Relaxed point defects in Zn3WN4 (Pmn21)

Each is one defect in a periodic cell, named by the atoms that it adds and removes. Nearby atoms may have rearranged, and its site needn't be the most stable one. Unless it was free, the lattice is the bulk crystal's, which may come from another functional.

V in place of one Zn atom (N32VW8Zn23, charge +3), loosely relaxed in r2SCAN:
64
Lattice="6.5144 5.6344 -5.3082 6.5144 -5.6344 -5.3082 -6.5144 5.6344 -5.3082" pbc="T T T"
W 6.532 4.69 -13.276
N 5.004 3.814 -12.665
N 8.042 3.794 -12.673
N 3.275 6.587 -12.491
Zn 1.641 9.378 -10.657
Zn 6.539 0.926 -10.621
W 9.762 0.946 -10.627
W 3.269 0.951 -10.579
Zn 1.617 3.809 -10.618
Zn 4.88 3.767 -10.629
Zn 8.13 3.75 -10.613
W 3.26 6.582 -10.624
N 4.811 1.818 -10.013
N 8.23 1.839 -10.007
N 3.243 4.805 -9.998
N 1.719 7.474 -10.015
N 1.678 1.846 -9.782
N -0.045 4.681 -9.812
N 6.509 4.689 -9.847
N 0.014 10.272 -9.81
Zn 3.259 -1.015 -8.002
W 6.504 -0.963 -7.964
Zn 9.764 -0.948 -7.962
Zn -1.686 1.916 -8.002
Zn 4.956 1.895 -7.996
Zn 8.135 1.86 -7.971
W -0.023 4.666 -7.972
Zn 3.315 4.709 -7.979
W 6.52 4.681 -7.972
Zn -1.61 7.51 -7.954
Zn 1.629 7.489 -7.993
V 1.624 1.876 -7.934
N 0.13 0.945 -7.396
N 1.55 3.631 -7.369
N -1.563 3.825 -7.36
N 8.058 3.792 -7.366
N 0.012 6.415 -7.352
N 8.045 -1.851 -7.32
N 4.952 -1.836 -7.35
N 6.496 0.802 -7.34
N 3.127 1.049 -7.278
N 4.984 3.783 -7.344
N 3.246 6.576 -7.188
N -3.248 6.613 -7.116
Zn 6.465 -4.715 -5.313
Zn 4.86 -1.882 -5.326
W 3.24 0.966 -5.311
Zn 6.517 0.953 -5.31
Zn -1.631 3.757 -5.319
Zn 4.869 3.762 -5.316
Zn -0.01 0.958 -5.221
Zn 1.654 3.769 -5.232
N 4.797 -3.798 -4.701
N 3.244 -0.782 -4.719
N -1.718 1.845 -4.699
N 1.733 1.832 -4.662
N 4.771 1.827 -4.698
N -3.248 4.83 -4.704
N 3.261 4.817 -4.689
N 0.003 4.658 -4.527
Zn 3.226 -0.917 -2.657
Zn -1.623 1.865 -2.654
Zn 1.615 1.878 -2.615
N 0.017 0.808 -2.015

V in place of one Zn atom (N32VW8Zn23, charge +1, atomic moments summing to 1.9 μB), loosely relaxed in r2SCAN:
64
Lattice="6.5144 5.6344 -5.3082 6.5144 -5.6344 -5.3082 -6.5144 5.6344 -5.3082" pbc="T T T"
W 6.512 4.669 -13.276
N 4.975 3.799 -12.653
N 8.047 3.787 -12.661
N 3.263 6.593 -12.489
Zn 6.519 0.945 -10.608
W 3.259 0.954 -10.611
W 9.768 0.953 -10.621
Zn 1.63 3.775 -10.618
Zn 4.873 3.764 -10.618
Zn 8.147 3.76 -10.621
Zn 0.002 6.587 -10.614
W 3.257 6.587 -10.622
Zn 1.639 9.393 -10.634
N 4.798 1.834 -9.998
N 8.23 1.843 -10.002
N 3.25 4.82 -9.998
N 1.718 7.478 -10.005
N 1.701 1.84 -9.94
N -0.019 4.682 -9.822
N 6.512 4.674 -9.835
N 0.002 10.292 -9.825
Zn 3.256 -0.962 -7.972
W 6.51 -0.959 -7.964
Zn 9.762 -0.948 -7.962
Zn -1.638 1.877 -7.978
V 1.625 1.868 -7.95
Zn 4.916 1.876 -7.97
Zn 8.134 1.866 -7.97
W -0.015 4.686 -7.966
Zn 3.275 4.701 -7.966
W 6.514 4.678 -7.968
Zn -1.618 7.506 -7.96
Zn 1.626 7.5 -7.977
N 0.033 0.837 -7.354
N -1.55 3.802 -7.351
N 1.543 3.758 -7.359
N 8.054 3.79 -7.352
N 8.049 -1.851 -7.337
N 4.963 -1.838 -7.348
N 6.509 0.805 -7.339
N 4.975 3.791 -7.344
N 0.004 6.442 -7.339
N 3.223 0.99 -7.195
N -3.256 6.598 -7.161
N 3.256 6.591 -7.18
Zn 6.496 -4.696 -5.311
Zn 4.871 -1.874 -5.318
Zn -0.009 0.94 -5.284
W 3.256 0.958 -5.299
Zn -1.638 3.762 -5.313
Zn 1.643 3.774 -5.295
Zn 4.87 3.763 -5.315
N 4.797 -3.793 -4.696
N 3.253 -0.803 -4.694
N -1.717 1.842 -4.695
N 1.721 1.841 -4.693
N 4.794 1.838 -4.686
N -3.255 4.828 -4.692
N 3.257 4.823 -4.687
N 0 4.67 -4.523
Zn 3.243 -0.945 -2.654
Zn -1.619 1.869 -2.659
Zn 1.612 1.871 -2.653
N 0.006 0.808 -2.029

V in place of one Zn atom (N32VW8Zn23, charge -1, atomic moments summing to 3.5 μB), loosely relaxed in r2SCAN:
64
Lattice="6.5144 5.6344 -5.3082 6.5144 -5.6344 -5.3082 -6.5144 5.6344 -5.3082" pbc="T T T"
W 6.513 4.692 -13.277
N 4.962 3.797 -12.658
N 8.065 3.797 -12.659
N 3.253 6.594 -12.481
V 0.001 0.937 -10.588
W 3.272 0.933 -10.631
Zn 6.513 0.949 -10.617
W 9.753 0.935 -10.631
Zn 1.64 3.751 -10.618
Zn 4.881 3.76 -10.632
Zn 8.146 3.76 -10.632
W 3.257 6.587 -10.617
Zn 1.646 9.403 -10.634
N 1.743 1.834 -9.98
N 4.807 1.84 -10.004
N 8.219 1.84 -10.002
N 3.252 4.819 -10.002
N 1.714 7.474 -10.005
N -0.001 4.674 -9.831
N 6.514 4.667 -9.839
N -0.001 10.286 -9.847
Zn 3.254 -0.951 -7.963
W 6.513 -0.954 -7.968
Zn 9.773 -0.951 -7.964
Zn -1.616 1.866 -7.953
Zn 1.615 1.867 -7.952
Zn 4.891 1.874 -7.979
Zn 8.136 1.874 -7.978
W -0.002 4.681 -7.964
Zn 3.257 4.691 -7.967
W 6.513 4.667 -7.967
Zn -1.619 7.517 -7.971
Zn 1.617 7.517 -7.971
N 4.957 3.785 -7.353
N 8.07 3.786 -7.354
N 4.978 -1.843 -7.34
N 8.049 -1.842 -7.341
N 0 0.839 -7.309
N 6.514 0.811 -7.344
N -1.543 3.795 -7.346
N 1.541 3.796 -7.346
N -0.001 6.446 -7.345
N 3.261 0.96 -7.173
N -3.256 6.598 -7.2
N 3.254 6.599 -7.2
Zn 4.874 -1.884 -5.31
Zn -0.001 0.936 -5.293
Zn 6.513 0.947 -5.311
W 3.254 0.952 -5.309
Zn -1.638 3.758 -5.313
Zn 1.637 3.759 -5.313
Zn 4.867 3.769 -5.325
N 4.77 -3.802 -4.674
N 3.262 -0.816 -4.694
N -1.717 1.839 -4.686
N 1.715 1.84 -4.685
N 4.798 1.839 -4.698
N -3.247 4.801 -4.677
N 3.245 4.802 -4.678
N -0.001 4.672 -4.526
Zn 3.255 -0.944 -2.659
Zn -1.619 1.868 -2.651
Zn 1.618 1.868 -2.651
N -0.001 0.803 -2.021

V in place of one Zn atom (N32VW8Zn23, charge -3), loosely relaxed in r2SCAN:
64
Lattice="6.5144 5.6344 -5.3082 6.5144 -5.6344 -5.3082 -6.5144 5.6344 -5.3082" pbc="T T T"
W 6.806 4.823 -13.405
Zn 3.351 4.684 -13.244
N 5.088 3.938 -12.661
N 8.131 3.685 -12.638
N 3.236 6.621 -12.493
Zn 1.612 3.791 -10.658
Zn 4.909 3.774 -10.697
Zn 1.682 9.354 -10.656
Zn 6.495 0.925 -10.611
W 9.753 0.929 -10.621
Zn 8.169 3.763 -10.626
W 3.252 6.567 -10.623
W 3.271 0.891 -10.413
N 1.619 1.919 -10.073
N 8.213 1.823 -9.998
N 4.832 1.862 -9.956
N 3.254 4.805 -9.996
N 1.707 7.431 -10.002
N 0.032 10.23 -9.968
N -0.02 4.685 -9.849
N 6.527 4.672 -9.816
V 1.603 1.428 -8.213
W 6.492 -0.926 -7.976
Zn 3.139 -0.818 -8.03
Zn -1.638 1.883 -7.978
Zn 8.12 1.884 -7.976
W -0.005 4.64 -7.977
Zn 3.215 4.62 -7.967
W 6.505 4.694 -7.96
Zn 1.595 7.46 -7.968
Zn 4.853 1.9 -7.938
Zn -3.252 4.823 -7.894
Zn -1.62 7.621 -7.848
N 4.931 -1.788 -7.357
N 8.05 -1.773 -7.371
N 1.511 3.698 -7.383
N -1.564 3.798 -7.369
N 8.056 3.804 -7.376
N 6.488 0.843 -7.338
N -0.047 0.945 -7.284
N 4.96 3.807 -7.339
N -0.01 6.406 -7.324
N 3.244 6.543 -7.18
N 3.195 1.118 -7.064
N -3.312 6.687 -7.065
Zn 1.647 3.712 -5.359
Zn 6.502 -4.74 -5.314
Zn 4.837 -1.856 -5.317
Zn -0.002 0.947 -5.3
Zn 6.483 0.951 -5.291
Zn -1.559 3.695 -5.349
Zn 4.88 3.735 -5.284
W 3.257 0.986 -5.215
N -3.164 4.668 -4.786
N 4.775 -3.803 -4.713
N -1.737 1.81 -4.66
N 3.25 4.802 -4.689
N 3.243 -0.826 -4.632
N 1.679 1.844 -4.623
N 4.823 1.848 -4.603
N 0.026 4.648 -4.536
Zn -1.668 1.91 -2.639
Zn 1.63 1.904 -2.594
N -0.037 0.836 -2.059

V in place of one Zn atom (N32VW8Zn23, charge -2, atomic moments summing to 4.3 μB), loosely relaxed in r2SCAN:
64
Lattice="6.5144 5.6344 -5.3082 6.5144 -5.6344 -5.3082 -6.5144 5.6344 -5.3082" pbc="T T T"
Zn 3.261 4.682 -13.265
W 6.514 4.684 -13.249
N 4.953 3.786 -12.642
N 8.074 3.786 -12.643
N 3.255 6.594 -12.487
W 3.26 0.934 -10.624
Zn 6.513 0.949 -10.61
W 9.765 0.935 -10.625
Zn 1.635 3.742 -10.616
Zn 4.885 3.752 -10.615
Zn 8.144 3.751 -10.616
Zn -0.001 6.589 -10.614
W 3.252 6.589 -10.62
Zn 1.643 9.422 -10.634
N 1.717 1.824 -9.988
N 4.815 1.838 -10.001
N 8.212 1.838 -9.999
N 3.248 4.82 -10.003
N 1.712 7.485 -10.004
N 6.515 4.672 -9.852
N 0 4.681 -9.833
N -0.001 10.301 -9.82
Zn 3.252 -0.953 -7.957
W 6.513 -0.947 -7.969
Zn -1.611 1.863 -7.964
Zn 1.61 1.863 -7.963
Zn 4.889 1.876 -7.982
Zn 8.139 1.876 -7.981
W -0.002 4.678 -7.966
Zn 3.258 4.698 -7.962
W 6.513 4.658 -7.966
Zn -1.623 7.517 -7.967
Zn 1.621 7.516 -7.967
N 8.083 3.781 -7.351
N 4.979 -1.836 -7.336
N 8.048 -1.836 -7.337
N 0 0.84 -7.307
N 6.514 0.817 -7.333
N -1.542 3.792 -7.348
N 1.54 3.793 -7.349
N 4.944 3.781 -7.35
N -0.001 6.442 -7.349
N 3.259 0.96 -7.179
N -3.256 6.603 -7.204
N 3.255 6.604 -7.204
V 6.513 -4.73 -5.354
Zn 4.879 -1.892 -5.307
Zn 0 0.935 -5.289
W 3.26 0.954 -5.311
Zn -1.641 3.759 -5.313
Zn 1.639 3.76 -5.313
Zn 4.869 3.787 -5.325
N 4.795 -3.811 -4.682
N 3.266 -0.814 -4.694
N -1.72 1.84 -4.692
N 1.718 1.84 -4.691
N 4.8 1.85 -4.696
N -3.247 4.795 -4.666
N 3.244 4.796 -4.666
N -0.001 4.663 -4.536
Zn 3.255 -0.937 -2.654
Zn -1.622 1.873 -2.657
Zn 1.62 1.872 -2.656
N -0.002 0.816 -2.064

V in place of one Zn atom (N32VW8Zn23, atomic moments summing to 2.7 μB), loosely relaxed in r2SCAN:
64
Lattice="6.5144 5.6344 -5.3082 6.5144 -5.6344 -5.3082 -6.5144 5.6344 -5.3082" pbc="T T T"
Zn 3.259 4.681 -13.264
W 6.513 4.677 -13.266
N 4.973 3.784 -12.648
N 8.054 3.785 -12.648
N 3.25 6.59 -12.482
W 3.268 0.934 -10.628
Zn 6.513 0.944 -10.615
W 9.758 0.935 -10.628
V 0 0.957 -10.608
Zn 1.647 3.771 -10.621
Zn 4.874 3.759 -10.618
Zn 8.154 3.759 -10.619
W 3.253 6.588 -10.618
Zn 1.645 9.403 -10.622
N 1.737 1.843 -9.994
N 4.801 1.839 -10.002
N 8.226 1.84 -10.001
N 3.257 4.823 -9.993
N 1.713 7.48 -10.001
N -0.001 4.672 -9.834
N 6.514 4.673 -9.829
N -0.001 10.334 -9.827
Zn 3.253 -0.953 -7.956
W 6.513 -0.96 -7.967
Zn -1.637 1.87 -7.958
Zn 1.635 1.87 -7.958
Zn 4.897 1.869 -7.973
Zn 8.13 1.869 -7.972
W -0.002 4.675 -7.968
Zn 3.26 4.686 -7.959
W 6.513 4.677 -7.968
Zn -1.618 7.502 -7.968
Zn 1.616 7.502 -7.968
N -0.001 0.811 -7.353
N -1.544 3.788 -7.35
N 1.541 3.789 -7.351
N 4.973 -1.847 -7.343
N 8.054 -1.847 -7.344
N 6.514 0.804 -7.345
N 4.975 3.787 -7.343
N 8.051 3.787 -7.343
N -0.001 6.437 -7.343
N 3.263 0.956 -7.174
N -3.256 6.59 -7.191
N 3.255 6.59 -7.19
Zn 4.866 -1.864 -5.313
Zn -0.001 0.947 -5.312
Zn 6.514 0.946 -5.311
W 3.259 0.953 -5.31
Zn -1.637 3.761 -5.318
Zn 1.635 3.761 -5.318
Zn 4.868 3.77 -5.313
N 4.776 -3.793 -4.687
N 3.256 -0.811 -4.685
N -1.714 1.836 -4.703
N 1.712 1.836 -4.702
N 4.799 1.845 -4.694
N -3.248 4.809 -4.676
N 3.245 4.809 -4.676
N -0.001 4.669 -4.523
Zn 3.252 -0.949 -2.652
Zn -1.631 1.871 -2.669
Zn 1.629 1.871 -2.669
N -0.001 0.816 -2.033

V in place of one Zn atom (N32VW8Zn23, charge +2, atomic moments summing to 1 μB), loosely relaxed in r2SCAN:
64
Lattice="6.5144 5.6344 -5.3082 6.5144 -5.6344 -5.3082 -6.5144 5.6344 -5.3082" pbc="T T T"
W 6.528 4.673 -13.285
N 4.991 3.81 -12.661
N 8.049 3.787 -12.671
N 3.274 6.591 -12.496
Zn 6.529 0.937 -10.613
W 9.766 0.948 -10.625
W 3.258 0.958 -10.587
Zn 1.617 3.795 -10.617
Zn 4.878 3.766 -10.626
Zn 8.139 3.754 -10.62
W 3.261 6.584 -10.627
Zn 1.64 9.384 -10.649
N 4.801 1.827 -10.003
N 8.23 1.84 -10.007
N 3.247 4.812 -10.004
N 1.718 7.473 -10.015
N 1.677 1.849 -9.854
N -0.038 4.684 -9.814
N 6.512 4.68 -9.844
N 0.009 10.28 -9.824
Zn 3.259 -0.98 -7.987
W 6.507 -0.96 -7.966
Zn 9.764 -0.948 -7.967
Zn -1.654 1.898 -7.987
Zn 4.919 1.88 -7.977
Zn 8.134 1.862 -7.972
W -0.018 4.677 -7.968
Zn 3.297 4.71 -7.976
W 6.516 4.678 -7.972
Zn 1.631 7.493 -7.988
V 1.624 1.881 -7.934
Zn -1.615 7.51 -7.949
N 0.1 0.882 -7.377
N 1.565 3.699 -7.385
N 8.055 3.79 -7.362
N 4.958 -1.836 -7.35
N 8.046 -1.847 -7.328
N 6.497 0.805 -7.341
N -1.552 3.815 -7.35
N 4.979 3.784 -7.347
N 0.009 6.429 -7.344
N 3.162 1.013 -7.22
N 3.255 6.587 -7.184
N -3.256 6.609 -7.131
Zn 6.488 -4.695 -5.309
Zn 4.863 -1.88 -5.323
Zn -0.009 0.943 -5.264
W 3.245 0.961 -5.291
Zn 6.514 0.953 -5.309
Zn -1.637 3.76 -5.31
Zn 1.646 3.763 -5.27
Zn 4.869 3.762 -5.319
N 4.796 -3.797 -4.694
N 3.247 -0.797 -4.698
N -1.715 1.841 -4.699
N 1.722 1.836 -4.672
N 4.781 1.834 -4.687
N -3.255 4.832 -4.698
N 3.255 4.816 -4.694
N 0.004 4.663 -4.528
Zn -1.617 1.867 -2.659
Zn 3.235 -0.931 -2.649
Zn 1.613 1.876 -2.629
N 0.012 0.806 -2.022
